Relaxed structures from a DFT study of these cases:
- a 2-atom W cluster on fluorinated α-Al2O3(0001), with 15.3 bridging F per nm²
- a single W adatom on fluorinated α-Al2O3(0001), with 15.3 bridging F per nm²
- a 3-atom W cluster on fluorinated α-Al2O3(0001), with 15.3 bridging F per nm²
- a 4-atom W cluster on fluorinated α-Al2O3(0001), with 15.3 bridging F per nm²
- a 5-atom W cluster on fluorinated α-Al2O3(0001), with 15.3 bridging F per nm²
- a 6-atom W cluster on fluorinated α-Al2O3(0001), with 15.3 bridging F per nm²

They can include metastable forms and reference structures, such as a clean host or a free molecule. Learned potentials proposed many of the starting structures, and made any amorphous part.

A slab (Al42F42O42W5), relaxed in r2SCAN+rVV10 with the first 28 atoms held:
131
Lattice="12.5758 0 0 -6.2879 10.891 0 0 0 24.8" pbc="T T F"
F 10.911 0.64 2
F 1.388 1.123 2
F 3.873 1.349 2
F 6.419 2.195 2
F 9.472 2.679 2
F -0.618 2.905 2
F 1.928 3.751 2
F 4.981 4.235 2
F 7.466 4.461 2
F -2.564 5.307 2
F 0.489 5.791 2
F 2.975 6.017 2
F 5.521 6.863 2
F -4.002 7.347 2
F -1.516 7.573 2
F 1.03 8.419 2
F 4.082 8.903 2
F 6.568 9.129 2
F -3.462 9.975 2
F -0.409 10.458 2
F 2.077 10.684 2
Al 5.39 1.037 2.824
Al 0.899 2.593 2.824
Al 8.984 4.149 2.824
Al 4.492 5.705 2.824
Al 0.001 7.261 2.824
Al -4.49 8.817 2.824
Al 3.594 10.373 2.824
Al 6.291 3.629 3.146
Al 1.797 5.183 3.147
Al 5.395 8.301 3.144
Al 2.709 0.501 3.159
Al 10.781 2.074 3.15
Al -2.687 6.764 3.161
Al 0.874 9.85 3.16
O 6.803 0.583 4.031
O -1.095 6.266 4.036
O -4.807 10.263 4.029
O 4.282 0.087 4.061
O 9.608 0.924 4.073
O -0.219 1.635 4.071
O 2.281 2.109 4.07
O 5.118 2.496 4.067
O 7.877 3.198 4.071
O 10.37 3.665 4.081
O 0.63 4.031 4.069
O 3.384 4.743 4.071
O 5.883 5.223 4.071
O 8.716 5.589 4.081
O 1.399 6.771 4.081
O 4.221 7.148 4.072
O 6.959 7.852 4.059
O -3.113 8.335 4.074
O -0.265 8.69 4.087
O 2.482 9.408 4.081
O 4.969 9.887 4.074
Al 8.084 1.565 4.861
Al 3.59 3.103 4.876
Al -0.886 4.665 4.861
Al 7.191 6.232 4.871
Al 2.704 7.774 4.866
Al 6.287 10.89 4.875
Al -1.819 9.336 5.103
Al 5.378 1.049 5.381
Al 0.904 2.567 5.424
Al 8.997 4.156 5.437
Al 4.505 5.691 5.425
Al -0.007 7.258 5.405
Al -4.498 8.839 5.394
Al 3.597 10.367 5.422
O -0.674 10.369 6.135
O 1.109 0.947 6.248
O 3.878 1.667 6.243
O 6.707 2.032 6.248
O -0.621 3.215 6.248
O 2.205 3.577 6.243
O 2.976 6.328 6.243
O 8.274 7.194 6.226
O -1.489 7.809 6.182
O 6.543 9.438 6.237
O -3.266 9.836 6.167
O 8.362 0.087 6.253
O 11.182 0.475 6.253
O 9.203 2.511 6.256
O 4.709 4.068 6.258
O 7.477 4.771 6.262
O -2.273 5.171 6.29
O 0.225 5.618 6.258
O 5.801 6.693 6.255
O 1.314 8.271 6.308
O 3.797 8.745 6.286
Al 0.738 9.883 6.975
Al 2.764 0.414 7.121
Al 1.807 5.15 7.139
Al -2.692 6.873 7.056
Al 10.786 2.056 7.164
Al 6.295 3.618 7.167
Al 5.411 8.289 7.165
Al -0.896 4.649 7.448
Al 8.087 1.526 7.46
Al 3.592 3.067 7.47
Al 7.217 6.214 7.469
Al 2.722 7.75 7.462
Al -6.259 10.88 7.466
F 7.104 0.297 8.318
F 9.595 1.229 8.326
F -0.484 1.447 8.324
F 2.587 1.894 8.302
F 5.111 2.793 8.327
F 7.591 2.968 8.341
F -1.908 3.504 8.332
F 0.61 4.341 8.325
F 3.097 4.539 8.316
F 6.211 5.055 8.338
F 8.768 5.967 8.289
F 1.686 6.585 8.309
F 4.231 7.434 8.315
F 6.719 7.674 8.325
F -2.837 8.2 8.337
F -0.29 9.022 8.318
F 5.284 9.725 8.328
F -4.752 10.543 8.32
F -2.247 10.795 8.416
F -1.3 6.082 8.499
F 2.22 9.047 8.626
Al -1.867 9.33 9.278
W 0.91 8.646 10.316
W -0.713 6.774 10.598
W -1.546 8.617 11.766
W 0.914 7.431 12.305
W 0.39 9.759 12.456

A slab (Al42F42O42W5, net moment 2 μB), relaxed in PBEsol with the first 28 atoms held:
131
Lattice="12.5758 0 0 -6.2879 10.891 0 0 0 24.8" pbc="T T F"
F 10.911 0.64 2
F 1.388 1.123 2
F 3.873 1.349 2
F 6.419 2.195 2
F 9.472 2.679 2
F -0.618 2.905 2
F 1.928 3.751 2
F 4.981 4.235 2
F 7.466 4.461 2
F -2.564 5.307 2
F 0.489 5.791 2
F 2.975 6.017 2
F 5.521 6.863 2
F -4.002 7.347 2
F -1.516 7.573 2
F 1.03 8.419 2
F 4.082 8.903 2
F 6.568 9.129 2
F -3.462 9.975 2
F -0.409 10.458 2
F 2.077 10.684 2
Al 5.39 1.037 2.824
Al 0.899 2.593 2.824
Al 8.984 4.149 2.824
Al 4.492 5.705 2.824
Al 0.001 7.261 2.824
Al -4.49 8.817 2.824
Al 3.594 10.373 2.824
Al 2.696 0.519 3.169
Al 10.779 2.076 3.167
Al 6.289 3.629 3.167
Al 1.797 5.186 3.167
Al -2.693 6.742 3.168
Al 5.39 8.298 3.167
Al 0.899 9.854 3.168
O 4.28 0.077 4.079
O 6.778 0.557 4.078
O 9.608 0.923 4.081
O -0.213 1.634 4.08
O 2.285 2.112 4.079
O 5.114 2.478 4.078
O 7.874 3.189 4.079
O 10.371 3.669 4.078
O 0.623 4.034 4.079
O 3.382 4.744 4.079
O 5.879 5.223 4.077
O 8.708 5.591 4.078
O -1.109 6.301 4.079
O 1.388 6.779 4.078
O 4.215 7.148 4.081
O 6.974 7.859 4.084
O -3.105 8.336 4.079
O -0.275 8.702 4.079
O 2.486 9.412 4.081
O 4.982 9.892 4.081
O -4.769 10.257 4.083
Al -0.001 0.004 4.9
Al 8.085 1.558 4.907
Al 3.595 3.11 4.904
Al -0.898 4.669 4.905
Al 7.188 6.221 4.902
Al 2.693 7.778 4.907
Al -1.795 9.335 4.904
Al 5.393 1.037 5.439
Al 0.9 2.598 5.439
Al 8.986 4.149 5.44
Al 4.489 5.699 5.435
Al 0.002 7.261 5.44
Al -4.49 8.817 5.442
Al 3.592 10.376 5.439
O 8.36 0.115 6.262
O 11.192 0.476 6.278
O 1.117 0.96 6.259
O 3.871 1.67 6.262
O 6.699 2.039 6.264
O 9.198 2.516 6.263
O -0.623 3.226 6.263
O 2.209 3.597 6.263
O 4.707 4.07 6.263
O 7.464 4.78 6.263
O -2.283 5.152 6.263
O 0.216 5.627 6.263
O 2.974 6.34 6.266
O 5.804 6.698 6.254
O 8.298 7.183 6.265
O -1.521 7.893 6.262
O 1.312 8.263 6.261
O 3.815 8.747 6.27
O 6.555 9.45 6.284
O -3.184 9.819 6.264
O -0.684 10.294 6.261
Al 2.706 0.521 7.191
Al 10.777 2.081 7.195
Al 6.29 3.629 7.191
Al 1.799 5.189 7.194
Al -2.691 6.743 7.192
Al 5.393 8.273 7.156
Al 0.898 9.856 7.191
Al 0.018 0.023 7.5
Al 8.086 1.554 7.514
Al 3.595 3.114 7.508
Al -0.895 4.67 7.509
Al 7.194 6.218 7.509
Al 2.693 7.782 7.518
Al -1.795 9.334 7.508
F 7.05 0.4 8.35
F 9.607 1.241 8.344
F -0.474 1.486 8.343
F 2.563 1.956 8.346
F 5.112 2.796 8.349
F 7.602 3.03 8.348
F 0.622 4.351 8.348
F 3.112 4.585 8.349
F 6.155 5.069 8.347
F -1.379 6.143 8.348
F 4.229 7.466 8.332
F 6.699 7.703 8.335
F -2.829 8.18 8.347
F -0.278 9.014 8.344
F 2.211 9.26 8.339
F -4.764 10.574 8.344
F -2.274 10.809 8.347
F -1.93 3.518 8.35
F 8.708 5.907 8.351
F 1.665 6.623 8.353
F 5.275 9.748 8.429
W 5.173 9.595 10.817
W 3.406 9.577 12.31
W 11.325 0.51 12.423
W 5.005 7.764 12.449
W 5.92 9.581 13.539

A slab (Al42F42O42W5, net moment 2 μB), relaxed in rev-vdW-DF2 with the first 28 atoms held:
131
Lattice="12.5758 0 0 -6.2879 10.891 0 0 0 24.8" pbc="T T F"
F 10.911 0.64 2
F 1.388 1.123 2
F 3.873 1.349 2
F 6.419 2.195 2
F 9.472 2.679 2
F -0.618 2.905 2
F 1.928 3.751 2
F 4.981 4.235 2
F 7.466 4.461 2
F -2.564 5.307 2
F 0.489 5.791 2
F 2.975 6.017 2
F 5.521 6.863 2
F -4.002 7.347 2
F -1.516 7.573 2
F 1.03 8.419 2
F 4.082 8.903 2
F 6.568 9.129 2
F -3.462 9.975 2
F -0.409 10.458 2
F 2.077 10.684 2
Al 5.39 1.037 2.824
Al 0.899 2.593 2.824
Al 8.984 4.149 2.824
Al 4.492 5.705 2.824
Al 0.001 7.261 2.824
Al -4.49 8.817 2.824
Al 3.594 10.373 2.824
Al 2.697 0.519 3.177
Al 10.779 2.076 3.176
Al 6.289 3.629 3.176
Al 1.797 5.186 3.176
Al -2.693 6.742 3.176
Al 5.39 8.298 3.175
Al 0.899 9.854 3.177
O 4.279 0.076 4.089
O 6.779 0.556 4.09
O 9.607 0.925 4.092
O -0.214 1.633 4.09
O 2.286 2.112 4.09
O 5.114 2.48 4.089
O 7.873 3.189 4.089
O 10.372 3.668 4.089
O 0.622 4.036 4.09
O 3.381 4.743 4.09
O 5.88 5.222 4.087
O 8.708 5.592 4.089
O -1.11 6.3 4.09
O 1.389 6.778 4.089
O 4.215 7.149 4.091
O 6.973 7.858 4.093
O -3.103 8.336 4.09
O -0.275 8.703 4.09
O 2.485 9.412 4.091
O 4.983 9.891 4.09
O -4.769 10.258 4.092
Al 0 0.004 4.91
Al 8.085 1.558 4.922
Al 3.595 3.11 4.919
Al -0.898 4.669 4.92
Al 7.188 6.221 4.916
Al 2.693 7.778 4.92
Al -1.794 9.335 4.92
Al 5.393 1.038 5.457
Al 0.9 2.599 5.457
Al 8.985 4.149 5.458
Al 4.489 5.698 5.452
Al 0.001 7.261 5.458
Al -4.489 8.816 5.459
Al 3.591 10.377 5.456
O 8.359 0.115 6.284
O 11.191 0.479 6.296
O 1.119 0.96 6.28
O 3.87 1.669 6.285
O 6.699 2.043 6.285
O 9.2 2.517 6.285
O -0.624 3.224 6.286
O 2.208 3.598 6.286
O 4.708 4.071 6.285
O 7.464 4.779 6.286
O -2.284 5.154 6.286
O 0.218 5.628 6.287
O 2.973 6.339 6.287
O 5.803 6.699 6.274
O 8.3 7.183 6.286
O -1.521 7.892 6.285
O 1.311 8.264 6.283
O 3.815 8.747 6.288
O 6.556 9.449 6.298
O -3.184 9.82 6.286
O -0.683 10.294 6.284
Al 2.706 0.52 7.217
Al 10.777 2.08 7.221
Al 6.29 3.63 7.217
Al 1.799 5.189 7.22
Al -2.691 6.743 7.218
Al 5.393 8.273 7.173
Al 0.899 9.856 7.215
Al 0.017 0.022 7.523
Al 8.086 1.556 7.544
Al 3.595 3.114 7.54
Al -0.895 4.67 7.54
Al 7.194 6.219 7.54
Al 2.694 7.783 7.547
Al -1.794 9.334 7.541
F 7.028 0.41 8.37
F 9.608 1.226 8.375
F -0.466 1.489 8.373
F 2.55 1.961 8.376
F 5.114 2.784 8.379
F 7.612 3.038 8.379
F -1.941 3.521 8.381
F 0.624 4.34 8.38
F 3.122 4.594 8.379
F 6.141 5.077 8.377
F 8.708 5.896 8.382
F -1.369 6.15 8.379
F 1.653 6.63 8.382
F 4.233 7.457 8.359
F 6.709 7.715 8.359
F -2.841 8.185 8.378
F -0.273 9.005 8.377
F 2.224 9.271 8.366
F 5.257 9.752 8.438
F -4.766 10.56 8.372
F -2.266 10.817 8.378
W 5.146 9.559 10.837
W 3.34 9.539 12.282
W 11.271 0.482 12.463
W 4.955 7.706 12.461
W 5.858 9.531 13.58

A slab (Al42F42O42W6), relaxed in r2SCAN+rVV10 with the first 28 atoms held:
132
Lattice="12.5758 0 0 -6.2879 10.891 0 0 0 24.8" pbc="T T F"
F 10.911 0.64 2
F 1.388 1.123 2
F 3.873 1.349 2
F 6.419 2.195 2
F 9.472 2.679 2
F -0.618 2.905 2
F 1.928 3.751 2
F 4.981 4.235 2
F 7.466 4.461 2
F -2.564 5.307 2
F 0.489 5.791 2
F 2.975 6.017 2
F 5.521 6.863 2
F -4.002 7.347 2
F -1.516 7.573 2
F 1.03 8.419 2
F 4.082 8.903 2
F 6.568 9.129 2
F -3.462 9.975 2
F -0.409 10.458 2
F 2.077 10.684 2
Al 5.39 1.037 2.824
Al 0.899 2.593 2.824
Al 8.984 4.149 2.824
Al 4.492 5.705 2.824
Al 0.001 7.261 2.824
Al -4.49 8.817 2.824
Al 3.594 10.373 2.824
Al 2.695 0.519 3.152
Al 10.781 2.075 3.152
Al 6.288 3.63 3.151
Al 1.797 5.187 3.152
Al -2.693 6.743 3.152
Al 5.39 8.3 3.151
Al 0.899 9.853 3.152
O 4.28 0.076 4.066
O 6.778 0.555 4.063
O 9.605 0.925 4.065
O -0.211 1.632 4.065
O 2.287 2.111 4.064
O 5.113 2.48 4.066
O 7.871 3.19 4.069
O 10.37 3.668 4.066
O 0.622 4.035 4.064
O 3.382 4.744 4.066
O 5.881 5.223 4.067
O 8.704 5.59 4.069
O -1.111 6.3 4.064
O 1.389 6.78 4.065
O 4.218 7.147 4.067
O 6.973 7.857 4.066
O -3.103 8.335 4.065
O -0.276 8.703 4.065
O 2.483 9.412 4.064
O 4.982 9.893 4.064
O -4.767 10.259 4.065
Al 0.001 0.001 4.881
Al 8.086 1.553 4.88
Al 3.592 3.111 4.88
Al -0.897 4.668 4.879
Al 7.185 6.228 4.878
Al 2.696 7.781 4.883
Al -1.795 9.333 4.882
Al 5.388 1.031 5.422
Al 0.899 2.592 5.425
Al 8.984 4.15 5.427
Al 4.491 5.708 5.424
Al 0.003 7.262 5.425
Al -4.489 8.821 5.425
Al 3.595 10.373 5.425
O 8.362 0.114 6.24
O 11.189 0.485 6.24
O 1.114 0.961 6.239
O 3.873 1.671 6.242
O 6.699 2.031 6.231
O 9.195 2.518 6.242
O -0.622 3.225 6.239
O 2.208 3.595 6.234
O 4.71 4.078 6.243
O -2.285 5.151 6.24
O 0.214 5.627 6.235
O 2.971 6.338 6.236
O 5.802 6.7 6.249
O 8.303 7.185 6.236
O -1.518 7.893 6.238
O 1.309 8.263 6.24
O 3.808 8.741 6.236
O 6.563 9.45 6.237
O -3.182 9.818 6.24
O -0.683 10.294 6.238
O 7.457 4.784 6.256
Al 6.292 3.61 7.123
Al 2.696 0.518 7.165
Al 10.781 2.075 7.163
Al 1.795 5.189 7.151
Al -2.686 6.744 7.162
Al 5.389 8.305 7.16
Al 0.9 9.854 7.164
Al 0.002 0.003 7.476
Al 8.089 1.553 7.479
Al 3.59 3.109 7.48
Al -0.897 4.667 7.474
Al 7.203 6.246 7.474
Al 2.695 7.779 7.482
Al -1.794 9.337 7.479
F 7.055 0.403 8.305
F 9.602 1.245 8.31
F -0.484 1.472 8.307
F 2.562 1.956 8.307
F 5.121 2.815 8.3
F 7.592 3.035 8.292
F -1.926 3.514 8.307
F 0.62 4.353 8.305
F 3.104 4.588 8.291
F 8.708 5.908 8.303
F -1.378 6.136 8.306
F 1.66 6.622 8.302
F 4.218 7.467 8.294
F 6.712 7.712 8.293
F -2.823 8.179 8.304
F -0.279 9.021 8.306
F 2.212 9.252 8.306
F 5.257 9.741 8.307
F -4.772 10.576 8.306
F -2.281 10.806 8.307
F 6.162 5.076 8.356
W 5.595 4.962 10.684
W 3.513 5.145 11.839
W 4.989 7.066 11.997
W 6.87 5.335 12.63
W 5.058 3.818 13.134
W 4.864 5.999 14.079

A slab (Al42F42O42W6), relaxed in r2SCAN+rVV10 with the first 28 atoms held:
132
Lattice="12.5758 0 0 -6.2879 10.891 0 0 0 24.8" pbc="T T F"
F 10.911 0.64 2
F 1.388 1.123 2
F 3.873 1.349 2
F 6.419 2.195 2
F 9.472 2.679 2
F -0.618 2.905 2
F 1.928 3.751 2
F 4.981 4.235 2
F 7.466 4.461 2
F -2.564 5.307 2
F 0.489 5.791 2
F 2.975 6.017 2
F 5.521 6.863 2
F -4.002 7.347 2
F -1.516 7.573 2
F 1.03 8.419 2
F 4.082 8.903 2
F 6.568 9.129 2
F -3.462 9.975 2
F -0.409 10.458 2
F 2.077 10.684 2
Al 5.39 1.037 2.824
Al 0.899 2.593 2.824
Al 8.984 4.149 2.824
Al 4.492 5.705 2.824
Al 0.001 7.261 2.824
Al -4.49 8.817 2.824
Al 3.594 10.373 2.824
Al 2.696 0.519 3.152
Al 10.781 2.075 3.152
Al 6.288 3.632 3.15
Al 1.797 5.186 3.15
Al -2.694 6.742 3.151
Al 5.391 8.299 3.151
Al 0.899 9.853 3.15
O 4.281 0.076 4.066
O 6.779 0.556 4.066
O 9.603 0.923 4.069
O -0.212 1.632 4.064
O 2.287 2.113 4.065
O 5.115 2.48 4.066
O 7.872 3.189 4.065
O 10.371 3.668 4.065
O 0.622 4.035 4.064
O 3.382 4.744 4.064
O 5.88 5.225 4.064
O 8.707 5.591 4.065
O -1.11 6.299 4.065
O 1.389 6.779 4.063
O 4.215 7.148 4.065
O 6.975 7.856 4.064
O -3.102 8.335 4.064
O -0.277 8.703 4.065
O 2.482 9.414 4.069
O 4.98 9.892 4.065
O -4.767 10.259 4.065
Al 0.001 0 4.881
Al 8.083 1.56 4.875
Al 3.594 3.113 4.883
Al -0.897 4.666 4.881
Al 7.187 6.225 4.88
Al 2.697 7.777 4.88
Al -1.797 9.334 4.882
Al 5.388 1.04 5.423
Al 0.901 2.594 5.425
Al 8.986 4.153 5.424
Al 4.493 5.706 5.425
Al -0.002 7.255 5.421
Al -4.49 8.816 5.425
Al 3.594 10.373 5.428
O 11.188 0.482 6.242
O 1.112 0.96 6.237
O 3.87 1.673 6.235
O 6.701 2.033 6.246
O 9.201 2.517 6.236
O -0.619 3.225 6.24
O 2.207 3.596 6.24
O 4.706 4.075 6.238
O 7.463 4.781 6.237
O -2.283 5.15 6.24
O 0.215 5.627 6.24
O 2.973 6.338 6.241
O 5.8 6.707 6.24
O 8.3 7.184 6.239
O -1.517 7.894 6.242
O 1.31 8.254 6.231
O 3.807 8.741 6.241
O 6.565 9.448 6.24
O -3.181 9.817 6.238
O -0.678 10.3 6.241
O 8.354 0.115 6.258
Al 0.901 9.832 7.13
Al 2.695 0.522 7.159
Al 10.788 2.075 7.164
Al 6.288 3.637 7.157
Al 1.799 5.187 7.164
Al -2.694 6.742 7.165
Al 5.392 8.299 7.165
Al 8.101 1.575 7.468
Al 3.592 3.111 7.482
Al -0.896 4.668 7.477
Al 7.188 6.225 7.476
Al 2.7 7.779 7.479
Al -1.802 9.333 7.484
Al -6.283 10.889 7.478
F 9.602 1.242 8.307
F -0.481 1.468 8.309
F 2.555 1.958 8.301
F 5.118 2.793 8.292
F 7.608 3.037 8.298
F -1.925 3.512 8.307
F 0.62 4.355 8.309
F 3.112 4.585 8.308
F 6.157 5.07 8.308
F 8.703 5.906 8.306
F -1.381 6.138 8.308
F 1.665 6.628 8.307
F 4.213 7.467 8.311
F 6.703 7.694 8.308
F -2.83 8.177 8.306
F -0.268 9.027 8.295
F 2.204 9.26 8.291
F 5.261 9.736 8.308
F -4.766 10.574 8.304
F -2.267 10.823 8.284
F 7.046 0.419 8.357
W 6.266 0.52 10.632
W 5.877 2.351 12.135
W -0.38 9.79 12.284
W 4.196 0.645 12.416
W 7.605 0.816 12.819
W 5.735 0.556 14.219

A slab (Al42F42O42W6), relaxed in r2SCAN+rVV10 with the first 28 atoms held:
132
Lattice="12.5758 0 0 -6.2879 10.891 0 0 0 24.8" pbc="T T F"
F 10.911 0.64 2
F 1.388 1.123 2
F 3.873 1.349 2
F 6.419 2.195 2
F 9.472 2.679 2
F -0.618 2.905 2
F 1.928 3.751 2
F 4.981 4.235 2
F 7.466 4.461 2
F -2.564 5.307 2
F 0.489 5.791 2
F 2.975 6.017 2
F 5.521 6.863 2
F -4.002 7.347 2
F -1.516 7.573 2
F 1.03 8.419 2
F 4.082 8.903 2
F 6.568 9.129 2
F -3.462 9.975 2
F -0.409 10.458 2
F 2.077 10.684 2
Al 5.39 1.037 2.824
Al 0.899 2.593 2.824
Al 8.984 4.149 2.824
Al 4.492 5.705 2.824
Al 0.001 7.261 2.824
Al -4.49 8.817 2.824
Al 3.594 10.373 2.824
Al 2.696 0.519 3.151
Al 10.78 2.075 3.152
Al 6.288 3.63 3.152
Al 1.796 5.185 3.151
Al -2.693 6.742 3.151
Al 5.391 8.298 3.15
Al 0.899 9.854 3.152
O 4.28 0.076 4.065
O 6.779 0.556 4.064
O 9.605 0.923 4.065
O -0.212 1.632 4.065
O 2.286 2.112 4.064
O 5.112 2.479 4.065
O 7.873 3.188 4.064
O 10.371 3.668 4.065
O 0.621 4.035 4.064
O 3.38 4.746 4.066
O 5.879 5.225 4.066
O 8.707 5.592 4.064
O -1.11 6.3 4.065
O 1.388 6.778 4.065
O 4.215 7.149 4.066
O 6.975 7.855 4.065
O -3.102 8.336 4.065
O -0.276 8.703 4.065
O 2.486 9.41 4.069
O 4.981 9.889 4.069
O -4.767 10.259 4.063
Al 0.003 0.003 4.88
Al 8.085 1.556 4.881
Al 3.592 3.111 4.883
Al -0.898 4.668 4.881
Al 7.189 6.222 4.88
Al 2.693 7.776 4.876
Al -1.794 9.337 4.882
Al 5.389 1.039 5.425
Al 0.898 2.593 5.425
Al 8.984 4.149 5.425
Al 4.491 5.702 5.424
Al -0.003 7.26 5.425
Al -4.484 8.817 5.421
Al 3.593 10.373 5.428
O 8.361 0.113 6.241
O 11.189 0.481 6.242
O 1.111 0.961 6.24
O 3.869 1.669 6.241
O 6.698 2.038 6.238
O 9.196 2.517 6.24
O -0.623 3.224 6.24
O 2.204 3.593 6.236
O 4.704 4.07 6.236
O 7.463 4.783 6.236
O -2.285 5.151 6.239
O 0.214 5.627 6.238
O 2.975 6.343 6.248
O 5.792 6.709 6.243
O 8.296 7.186 6.241
O -1.521 7.893 6.24
O 1.306 8.265 6.236
O 6.57 9.454 6.232
O -3.183 9.819 6.24
O -0.685 10.297 6.239
O 3.81 8.733 6.257
Al 5.408 8.312 7.129
Al 2.695 0.52 7.164
Al 10.779 2.076 7.165
Al 6.287 3.628 7.155
Al 1.793 5.181 7.161
Al -2.694 6.743 7.164
Al 0.895 9.861 7.164
Al 0.001 0.005 7.479
Al 8.085 1.559 7.477
Al 3.593 3.112 7.482
Al -0.9 4.668 7.476
Al 7.191 6.221 7.48
Al 2.671 7.783 7.469
Al -1.797 9.336 7.477
F 7.053 0.405 8.308
F 9.6 1.242 8.308
F -0.488 1.47 8.311
F 2.56 1.956 8.307
F 5.112 2.795 8.307
F 7.598 3.03 8.306
F -1.93 3.514 8.307
F 0.615 4.352 8.308
F 3.106 4.59 8.289
F 6.148 5.066 8.289
F 8.704 5.909 8.308
F -1.382 6.138 8.307
F 1.65 6.626 8.3
F 6.691 7.7 8.295
F -2.827 8.181 8.308
F -0.281 9.022 8.306
F 2.21 9.252 8.304
F 5.255 9.726 8.294
F -4.773 10.573 8.306
F -2.283 10.805 8.309
F 4.199 7.465 8.364
W 4.468 6.993 10.713
W 5.314 4.884 11.879
W 2.916 5.939 12.134
W 6.154 7.106 12.403
W 4.018 7.717 13.338
W 4.61 5.507 14.02

A slab (Al42F42O42W6), relaxed in r2SCAN+rVV10 with the first 28 atoms held:
132
Lattice="12.5758 0 0 -6.2879 10.891 0 0 0 24.8" pbc="T T F"
F 10.911 0.64 2
F 1.388 1.123 2
F 3.873 1.349 2
F 6.419 2.195 2
F 9.472 2.679 2
F -0.618 2.905 2
F 1.928 3.751 2
F 4.981 4.235 2
F 7.466 4.461 2
F -2.564 5.307 2
F 0.489 5.791 2
F 2.975 6.017 2
F 5.521 6.863 2
F -4.002 7.347 2
F -1.516 7.573 2
F 1.03 8.419 2
F 4.082 8.903 2
F 6.568 9.129 2
F -3.462 9.975 2
F -0.409 10.458 2
F 2.077 10.684 2
Al 5.39 1.037 2.824
Al 0.899 2.593 2.824
Al 8.984 4.149 2.824
Al 4.492 5.705 2.824
Al 0.001 7.261 2.824
Al -4.49 8.817 2.824
Al 3.594 10.373 2.824
Al 2.696 0.519 3.152
Al 10.78 2.076 3.151
Al 6.289 3.63 3.151
Al 1.797 5.186 3.151
Al -2.693 6.742 3.151
Al 5.39 8.298 3.151
Al 0.899 9.854 3.152
O 4.279 0.076 4.064
O 6.779 0.557 4.064
O 9.607 0.924 4.067
O -0.213 1.633 4.066
O 2.286 2.112 4.065
O 5.113 2.479 4.064
O 7.873 3.188 4.064
O 10.372 3.669 4.064
O 0.622 4.035 4.064
O 3.381 4.743 4.066
O 5.88 5.223 4.063
O 8.707 5.592 4.065
O -1.109 6.3 4.065
O 1.389 6.779 4.064
O 4.214 7.148 4.066
O 6.974 7.857 4.069
O -3.103 8.336 4.065
O -0.276 8.703 4.064
O 2.485 9.412 4.066
O 4.983 9.892 4.067
O -4.769 10.258 4.068
Al 0 0.004 4.879
Al 8.085 1.558 4.883
Al 3.594 3.11 4.883
Al -0.897 4.668 4.88
Al 7.188 6.221 4.88
Al 2.694 7.779 4.882
Al -1.795 9.335 4.881
Al 5.392 1.039 5.425
Al 0.901 2.597 5.425
Al 8.984 4.15 5.425
Al 4.489 5.699 5.422
Al 0.001 7.26 5.425
Al -4.489 8.817 5.427
Al 3.592 10.376 5.424
O 8.361 0.117 6.237
O 1.116 0.961 6.238
O 3.871 1.669 6.24
O 6.698 2.039 6.24
O 9.197 2.519 6.237
O -0.623 3.226 6.238
O 2.207 3.595 6.241
O 4.706 4.071 6.24
O 7.464 4.781 6.24
O -2.285 5.152 6.241
O 0.216 5.628 6.24
O 2.976 6.34 6.245
O 5.8 6.698 6.232
O 8.297 7.185 6.242
O -1.52 7.893 6.24
O 1.309 8.261 6.236
O 3.812 8.745 6.243
O -3.184 9.818 6.241
O -0.685 10.296 6.237
O 11.191 0.476 6.251
O 6.56 9.451 6.253
Al 5.395 8.278 7.122
Al 2.703 0.52 7.164
Al 10.778 2.081 7.158
Al 6.289 3.63 7.165
Al 1.798 5.187 7.167
Al -2.693 6.744 7.165
Al 0.896 9.858 7.154
Al 0.015 0.018 7.476
Al 8.085 1.557 7.482
Al 3.595 3.114 7.479
Al -0.896 4.671 7.475
Al 7.191 6.219 7.48
Al 2.691 7.779 7.484
Al -1.795 9.335 7.476
F 7.048 0.401 8.304
F 9.608 1.247 8.298
F -0.474 1.488 8.297
F 2.564 1.956 8.307
F 5.111 2.796 8.308
F 7.602 3.03 8.307
F -1.926 3.517 8.312
F 0.617 4.351 8.308
F 3.109 4.583 8.308
F 6.154 5.071 8.305
F 8.705 5.911 8.311
F -1.381 6.14 8.309
F 1.661 6.624 8.307
F 4.224 7.483 8.304
F 6.694 7.701 8.294
F -2.825 8.181 8.309
F -0.278 9.021 8.307
F 2.208 9.261 8.288
F -4.766 10.574 8.305
F -2.276 10.806 8.308
F 5.268 9.734 8.35
W 4.779 9.478 10.699
W 10.873 0.749 11.76
W 2.704 9.723 11.869
W 6.036 9.637 12.736
W 4.117 8.327 13.133
W 3.997 10.76 13.803
